Relaxed structures from a DFT study of an adlayer of PF3 on Ni(111)

They can include metastable forms and reference structures, such as a clean host or a free molecule. Learned potentials proposed many of the starting structures, and made any amorphous part.

A slab (F18Ni64P6, net moment 37.2 μB), relaxed in rev-vdW-DF2 with the first 32 atoms held:
88
Lattice="9.8909 0 0 -4.9455 8.5658 0 0 0 22.5" pbc="T T F"
Ni 0 0 6
Ni 2.473 0 6
Ni 4.946 0 6
Ni 7.418 0 6
Ni -1.236 2.141 6
Ni 1.236 2.141 6
Ni 3.709 2.141 6
Ni 6.182 2.141 6
Ni -2.473 4.283 6
Ni 0 4.283 6
Ni 2.473 4.283 6
Ni 4.946 4.283 6
Ni -3.709 6.424 6
Ni -1.236 6.424 6
Ni 1.236 6.424 6
Ni 3.709 6.424 6
Ni 0 1.428 8.019
Ni 2.473 1.428 8.019
Ni 4.946 1.428 8.019
Ni 7.418 1.428 8.019
Ni -1.236 3.569 8.019
Ni 1.236 3.569 8.019
Ni 3.709 3.569 8.019
Ni 6.182 3.569 8.019
Ni -2.473 5.71 8.019
Ni 0 5.71 8.019
Ni 2.473 5.71 8.019
Ni 4.946 5.71 8.019
Ni -3.709 7.852 8.019
Ni -1.236 7.852 8.019
Ni 1.236 7.852 8.019
Ni 3.709 7.852 8.019
Ni 1.232 0.705 10.028
Ni 3.711 0.702 10.027
Ni 6.179 0.702 10.046
Ni 8.665 0.709 10.02
Ni 2.473 2.848 10.014
Ni 7.431 2.844 10.028
Ni 0.002 2.858 10.043
Ni 4.958 2.85 10.012
Ni 1.236 4.999 10.035
Ni 3.714 4.998 10.02
Ni 6.202 4.995 10.034
Ni -2.471 7.12 10.042
Ni 2.486 7.14 10.032
Ni -1.208 4.989 10.05
Ni 4.968 7.126 10.06
Ni 0.004 7.157 10.057
Ni 1.262 2.121 11.998
Ni 3.706 2.153 12
Ni 6.188 2.164 11.998
Ni -2.446 4.256 12.013
Ni 2.501 4.278 12.01
Ni 4.939 4.266 12
Ni -1.21 6.416 12.021
Ni 1.255 6.438 12.015
Ni 3.707 6.394 12.023
Ni -2.494 8.558 12.003
Ni 7.427 0.006 12.068
Ni 8.667 2.117 12.08
Ni 4.93 8.549 12.078
Ni 4.928 0.032 12.175
Ni 0.04 4.263 12.157
Ni 6.198 6.39 12.164
P 8.509 0.576 13.902
P 4.5 0.53 14.151
P 0.47 4.214 14.178
P -3.416 6.01 14.176
F 3.032 0.398 14.74
F -0.06 0.948 14.736
F 7.556 1.539 14.75
F 4.815 1.951 14.765
F 1.604 3.282 14.772
F 6.147 4.594 14.801
F -1.984 6.193 14.831
F 3.232 7.83 14.755
F 0.909 5.544 14.902
F -0.677 3.796 15.164
F 5.689 6.873 15.227
F 0.286 8.233 15.241
P 3.595 4.755 16.994
F 3.621 3.21 17.398
F 0.525 2.23 17.522
F 9.471 0.033 17.683
P 1.007 0.736 17.809
F 4.809 5.23 17.907
F 2.408 5.203 17.951
F 1.056 0.833 19.394

A slab (F18Ni64P6, net moment 37.2 μB), relaxed in rev-vdW-DF2 with the first 32 atoms held:
88
Lattice="9.8909 0 0 -4.9455 8.5658 0 0 0 22.5" pbc="T T F"
Ni 0 0 6
Ni 2.473 0 6
Ni 4.946 0 6
Ni 7.418 0 6
Ni -1.236 2.141 6
Ni 1.236 2.141 6
Ni 3.709 2.141 6
Ni 6.182 2.141 6
Ni -2.473 4.283 6
Ni 0 4.283 6
Ni 2.473 4.283 6
Ni 4.946 4.283 6
Ni -3.709 6.424 6
Ni -1.236 6.424 6
Ni 1.236 6.424 6
Ni 3.709 6.424 6
Ni 0 1.428 8.019
Ni 2.473 1.428 8.019
Ni 4.946 1.428 8.019
Ni 7.418 1.428 8.019
Ni -1.236 3.569 8.019
Ni 1.236 3.569 8.019
Ni 3.709 3.569 8.019
Ni 6.182 3.569 8.019
Ni -2.473 5.71 8.019
Ni 0 5.71 8.019
Ni 2.473 5.71 8.019
Ni 4.946 5.71 8.019
Ni -3.709 7.852 8.019
Ni -1.236 7.852 8.019
Ni 1.236 7.852 8.019
Ni 3.709 7.852 8.019
Ni 1.232 0.707 10.039
Ni 3.716 0.72 10.029
Ni 6.191 0.712 10.011
Ni 8.678 0.699 10.035
Ni 2.49 2.849 10.048
Ni 7.423 2.844 10.006
Ni 0.018 2.864 10.035
Ni -1.21 4.984 10.033
Ni 6.184 4.987 10.02
Ni -2.459 7.13 10.009
Ni 0.014 7.133 10.019
Ni 2.475 7.118 10.025
Ni 4.949 7.14 10.027
Ni 4.937 2.858 10.075
Ni 1.239 4.992 10.096
Ni 3.73 4.979 10.058
Ni 7.434 0.01 11.99
Ni 1.247 2.138 12.011
Ni 6.212 2.115 11.999
Ni 8.66 2.117 11.989
Ni -2.457 4.268 11.974
Ni 2.502 4.274 12.035
Ni -3.687 6.428 11.99
Ni -1.237 6.421 11.983
Ni 3.711 6.406 12.002
Ni -2.452 8.541 11.994
Ni 0.015 8.559 12.006
Ni 1.242 6.444 12.131
Ni 3.714 2.105 12.173
Ni -0.004 4.26 12.216
Ni 4.995 4.294 12.195
Ni -4.925 8.554 12.162
P 5.748 4.397 14.131
P 1.046 6.968 14.116
P 3.524 1.774 14.203
P -0.275 3.676 14.194
P 4.946 8.094 14.175
F -1.402 2.625 14.55
F -2.804 5.137 14.54
F 3.857 7.051 14.638
F 2.359 0.925 14.827
F 6.095 3.032 14.845
F -0.381 7.105 14.775
F 1.7 8.26 14.753
F 0.907 2.953 14.928
F -3.73 7.381 14.875
F 4.643 1.082 15.054
F 3.352 3.038 15.125
F 1.647 5.933 15.147
F -0.278 0.562 15.324
F 4.9 4.978 15.319
F -0.585 4.647 15.391
F 1.027 8.523 17.71
P 6.752 1.347 17.775
F 5.476 2.3 17.825
F 7.067 1.336 19.335

A slab (F18Ni64P6, net moment 37 μB), relaxed in rev-vdW-DF2 with the first 32 atoms held:
88
Lattice="9.8909 0 0 -4.9455 8.5658 0 0 0 22.5" pbc="T T F"
Ni 0 0 6
Ni 2.473 0 6
Ni 4.946 0 6
Ni 7.418 0 6
Ni -1.236 2.141 6
Ni 1.236 2.141 6
Ni 3.709 2.141 6
Ni 6.182 2.141 6
Ni -2.473 4.283 6
Ni 0 4.283 6
Ni 2.473 4.283 6
Ni 4.946 4.283 6
Ni -3.709 6.424 6
Ni -1.236 6.424 6
Ni 1.236 6.424 6
Ni 3.709 6.424 6
Ni 0 1.428 8.019
Ni 2.473 1.428 8.019
Ni 4.946 1.428 8.019
Ni 7.418 1.428 8.019
Ni -1.236 3.569 8.019
Ni 1.236 3.569 8.019
Ni 3.709 3.569 8.019
Ni 6.182 3.569 8.019
Ni -2.473 5.71 8.019
Ni 0 5.71 8.019
Ni 2.473 5.71 8.019
Ni 4.946 5.71 8.019
Ni -3.709 7.852 8.019
Ni -1.236 7.852 8.019
Ni 1.236 7.852 8.019
Ni 3.709 7.852 8.019
Ni 3.718 0.7 10.016
Ni 8.662 0.702 10.004
Ni 0.026 2.844 10.036
Ni 2.473 2.844 10.037
Ni 4.964 2.845 10.039
Ni 7.409 2.845 10.039
Ni -1.228 4.989 10.011
Ni 1.248 5.005 10.024
Ni 3.718 4.995 10.019
Ni 6.188 5.005 10.024
Ni -2.475 7.135 10.035
Ni 0.019 7.137 10.035
Ni 4.96 7.128 10.046
Ni 1.235 0.721 10.067
Ni 6.2 0.724 10.071
Ni 2.474 7.127 10.051
Ni 3.725 2.129 11.997
Ni -1.223 2.177 11.961
Ni -2.454 4.282 11.99
Ni 0.007 4.278 11.986
Ni 2.499 4.287 11.994
Ni 4.95 4.286 11.996
Ni -1.221 6.428 12.007
Ni 3.723 6.394 12.032
Ni -2.446 8.56 12.01
Ni 0.006 8.564 12.012
Ni -3.676 6.415 12.149
Ni 2.505 8.555 12.071
Ni 4.946 8.553 12.069
Ni 1.273 2.144 12.217
Ni 6.175 2.15 12.236
Ni 1.231 6.413 12.159
P 8.685 0.266 13.848
F 8.69 1.84 14.211
P 0.872 6.14 14.179
P -3.406 6.163 14.18
P 1.699 2.319 14.267
P 5.804 2.296 14.305
F 2.519 3.597 14.682
F -2.574 4.926 14.716
F 0.088 4.852 14.678
F 4.869 3.477 14.754
F 2.606 1.209 14.901
F 2.58 8.476 14.908
F 4.864 8.468 14.934
F 5.046 1.101 14.97
F -2.672 7.241 15.049
F 0.031 7.171 15.005
F 5.221 5.961 15.091
F 2.091 6.017 15.16
F 0.712 2.417 15.489
F 6.823 2.504 15.488
F 3.65 7.138 17.649
F 1.513 8.222 17.732
P 3.041 8.558 18.038
F 2.99 8.338 19.614

A slab (F18Ni64P6, net moment 35.8 μB), relaxed in rev-vdW-DF2 with the first 32 atoms held:
88
Lattice="9.8909 0 0 -4.9455 8.5658 0 0 0 22.5" pbc="T T F"
Ni 0 0 6
Ni 2.473 0 6
Ni 4.946 0 6
Ni 7.418 0 6
Ni -1.236 2.141 6
Ni 1.236 2.141 6
Ni 3.709 2.141 6
Ni 6.182 2.141 6
Ni -2.473 4.283 6
Ni 0 4.283 6
Ni 2.473 4.283 6
Ni 4.946 4.283 6
Ni -3.709 6.424 6
Ni -1.236 6.424 6
Ni 1.236 6.424 6
Ni 3.709 6.424 6
Ni 0 1.428 8.019
Ni 2.473 1.428 8.019
Ni 4.946 1.428 8.019
Ni 7.418 1.428 8.019
Ni -1.236 3.569 8.019
Ni 1.236 3.569 8.019
Ni 3.709 3.569 8.019
Ni 6.182 3.569 8.019
Ni -2.473 5.71 8.019
Ni 0 5.71 8.019
Ni 2.473 5.71 8.019
Ni 4.946 5.71 8.019
Ni -3.709 7.852 8.019
Ni -1.236 7.852 8.019
Ni 1.236 7.852 8.019
Ni 3.709 7.852 8.019
Ni 1.247 0.722 10.033
Ni 6.177 0.706 10.034
Ni 8.653 0.715 10.017
Ni 7.422 2.853 10.001
Ni -1.229 4.991 9.983
Ni 1.243 4.988 10.001
Ni 3.725 4.984 10.033
Ni -2.46 7.135 10
Ni 2.481 7.123 10.018
Ni 4.962 7.139 10.018
Ni 3.751 0.705 10.085
Ni 0.009 2.824 10.058
Ni 2.462 2.823 10.085
Ni 4.94 2.881 10.085
Ni 6.166 5.004 10.059
Ni 0.033 7.149 10.06
Ni 2.475 0.006 12.02
Ni 3.723 2.134 12.038
Ni 6.188 2.119 12.024
Ni -2.472 4.295 11.953
Ni 0.001 4.256 11.951
Ni 2.502 4.277 12.023
Ni -1.201 6.416 11.951
Ni 3.746 6.444 11.982
Ni 2.499 8.524 11.981
Ni 4.923 8.564 11.98
Ni 8.611 2.136 12.124
Ni 1.277 6.364 12.126
Ni -3.665 6.464 12.121
Ni 1.163 2.081 12.324
Ni 4.956 4.373 12.323
Ni 0.101 8.508 12.324
P 7.205 2.595 13.828
P 1.591 4.907 13.832
P -2.557 7.456 13.822
P 0.646 1.716 14.438
F -2.061 3.922 14.399
F 0.121 4.785 14.384
P 4.906 4.998 14.439
F -1.721 6.245 14.384
P 0.677 8.234 14.433
F 3.34 0.006 14.571
F 9.597 0.461 14.597
F 5.758 2.857 14.57
F 2.079 3.523 14.576
F 4.287 6.44 14.599
F 2.233 8.046 14.595
F 7.628 1.722 15.061
F 2.123 5.708 15.073
F -3.523 7.517 15.057
F -0.123 2.671 15.412
F 6.118 5.191 15.411
F 0.232 7.091 15.406
F 5.404 0.768 15.529
F 1.707 1.355 15.533
F 4.066 4.257 15.536

A slab (F21Ni64P7, net moment 37 μB), relaxed in rev-vdW-DF2 with the first 32 atoms held:
92
Lattice="9.8909 0 0 -4.9455 8.5658 0 0 0 22.5" pbc="T T F"
Ni 0 0 6
Ni 2.473 0 6
Ni 4.946 0 6
Ni 7.418 0 6
Ni -1.236 2.141 6
Ni 1.236 2.141 6
Ni 3.709 2.141 6
Ni 6.182 2.141 6
Ni -2.473 4.283 6
Ni 0 4.283 6
Ni 2.473 4.283 6
Ni 4.946 4.283 6
Ni -3.709 6.424 6
Ni -1.236 6.424 6
Ni 1.236 6.424 6
Ni 3.709 6.424 6
Ni 0 1.428 8.019
Ni 2.473 1.428 8.019
Ni 4.946 1.428 8.019
Ni 7.418 1.428 8.019
Ni -1.236 3.569 8.019
Ni 1.236 3.569 8.019
Ni 3.709 3.569 8.019
Ni 6.182 3.569 8.019
Ni -2.473 5.71 8.019
Ni 0 5.71 8.019
Ni 2.473 5.71 8.019
Ni 4.946 5.71 8.019
Ni -3.709 7.852 8.019
Ni -1.236 7.852 8.019
Ni 1.236 7.852 8.019
Ni 3.709 7.852 8.019
Ni 1.239 0.712 10.006
Ni 3.722 0.726 10.036
Ni 6.202 0.705 10.021
Ni 8.655 0.704 10.05
Ni 4.944 2.846 10.035
Ni 7.43 2.849 10.018
Ni 0.008 2.859 10.048
Ni -1.218 4.983 10.024
Ni 1.242 4.98 10.034
Ni 3.71 4.997 10.017
Ni 6.192 5.004 10.04
Ni -2.476 7.12 10.039
Ni 0.007 7.134 10.011
Ni 2.491 7.14 10.033
Ni 2.486 2.833 10.068
Ni 4.974 7.136 10.073
Ni 6.212 2.138 11.991
Ni 8.65 2.143 12.03
Ni -2.452 4.261 11.997
Ni 2.495 4.283 12.01
Ni 4.956 4.28 11.997
Ni -1.213 6.416 11.99
Ni 1.262 6.41 12.007
Ni 3.725 6.405 12.013
Ni -2.422 8.535 11.961
Ni 0.015 8.549 11.985
Ni 0.02 0.008 12.077
Ni 1.238 2.121 12.074
Ni 0.023 4.288 12.15
Ni 2.476 8.543 12.145
Ni 3.744 2.146 12.21
Ni -3.687 6.388 12.238
P 0.881 0.924 13.861
F 2.257 0.157 14.212
P -0.041 4.652 14.181
P 2.064 8.365 14.159
P 4.113 2.431 14.257
P 6.16 5.991 14.307
F 5.637 2.487 14.666
F -0.687 5.995 14.718
F 0.566 8.342 14.686
F 6.704 4.585 14.759
F 0.01 0.1 14.925
F 1.127 2.093 14.93
F 3.625 3.78 14.886
F 1.264 4.742 15.044
F 4.749 5.945 14.98
F 2.544 7.124 14.985
F 7.533 0.922 15.131
F -0.851 3.668 15.105
F 3.704 1.537 15.484
F -3.023 6.765 15.478
F 5.286 3.349 17.597
F 3.134 5.797 17.595
F 6.024 1.084 17.824
F 3.812 8.094 17.752
P 6.64 2.553 17.883
F 5.408 6.351 18.131
P 3.934 6.743 18.592
F 6.637 2.713 19.47

A slab (F21Ni64P7, net moment 37 μB), relaxed in rev-vdW-DF2 with the first 32 atoms held:
92
Lattice="9.8909 0 0 -4.9455 8.5658 0 0 0 22.5" pbc="T T F"
Ni 0 0 6
Ni 2.473 0 6
Ni 4.946 0 6
Ni 7.418 0 6
Ni -1.236 2.141 6
Ni 1.236 2.141 6
Ni 3.709 2.141 6
Ni 6.182 2.141 6
Ni -2.473 4.283 6
Ni 0 4.283 6
Ni 2.473 4.283 6
Ni 4.946 4.283 6
Ni -3.709 6.424 6
Ni -1.236 6.424 6
Ni 1.236 6.424 6
Ni 3.709 6.424 6
Ni 0 1.428 8.019
Ni 2.473 1.428 8.019
Ni 4.946 1.428 8.019
Ni 7.418 1.428 8.019
Ni -1.236 3.569 8.019
Ni 1.236 3.569 8.019
Ni 3.709 3.569 8.019
Ni 6.182 3.569 8.019
Ni -2.473 5.71 8.019
Ni 0 5.71 8.019
Ni 2.473 5.71 8.019
Ni 4.946 5.71 8.019
Ni -3.709 7.852 8.019
Ni -1.236 7.852 8.019
Ni 1.236 7.852 8.019
Ni 3.709 7.852 8.019
Ni 1.253 0.716 10.015
Ni 6.182 0.707 10.021
Ni 8.66 0.715 10.005
Ni 2.487 2.836 10.048
Ni 4.942 2.837 10.048
Ni 7.439 2.836 10.04
Ni -1.225 4.991 10.026
Ni 1.224 4.981 10.037
Ni 3.715 4.987 10.006
Ni 6.196 4.993 10.031
Ni -0.002 7.15 10.028
Ni 2.481 7.128 10.006
Ni 4.967 7.132 10.034
Ni 3.725 0.726 10.101
Ni 0.008 2.859 10.066
Ni -2.484 7.132 10.052
Ni 1.258 2.129 12.043
Ni 6.213 2.141 12.002
Ni 7.437 4.246 11.999
Ni 2.467 4.29 11.99
Ni 4.96 4.27 11.986
Ni -1.239 6.434 11.989
Ni 1.265 6.41 11.99
Ni 3.706 6.409 11.981
Ni 2.481 8.54 11.985
Ni -4.938 8.558 12.014
Ni -2.463 8.557 12.022
Ni 8.685 2.079 12.145
Ni 0.035 8.559 12.135
Ni -0.008 4.282 12.174
Ni 6.179 6.396 12.173
Ni 3.711 2.179 12.294
P -0.42 0.866 13.929
P 5.372 0.036 14.16
P 3.285 2.853 14.242
P -0.481 4.685 14.151
P 5.797 5.991 14.18
F 2.938 4.379 14.505
F -0.88 6.181 14.508
F 5.756 4.478 14.637
F 8.335 0.061 14.675
F 0.804 0.156 14.692
F 6.155 1.275 14.749
F 4.415 6.393 14.809
F -1.732 4.059 14.874
F 1.216 7.473 14.918
F -0.439 2.053 14.989
F 2.064 2.242 15.008
F 4.129 0.092 15.134
F 0.54 4.514 15.329
F -3.188 6.497 15.356
F 4.271 2.717 15.464
F 2.585 6.072 17.195
F 4.191 7.833 17.504
F 6.315 0.597 17.666
F 4.864 5.544 17.711
P 6.778 2.116 17.861
P 3.704 6.505 18.241
F 5.481 2.618 18.638
F 7.705 1.877 19.136
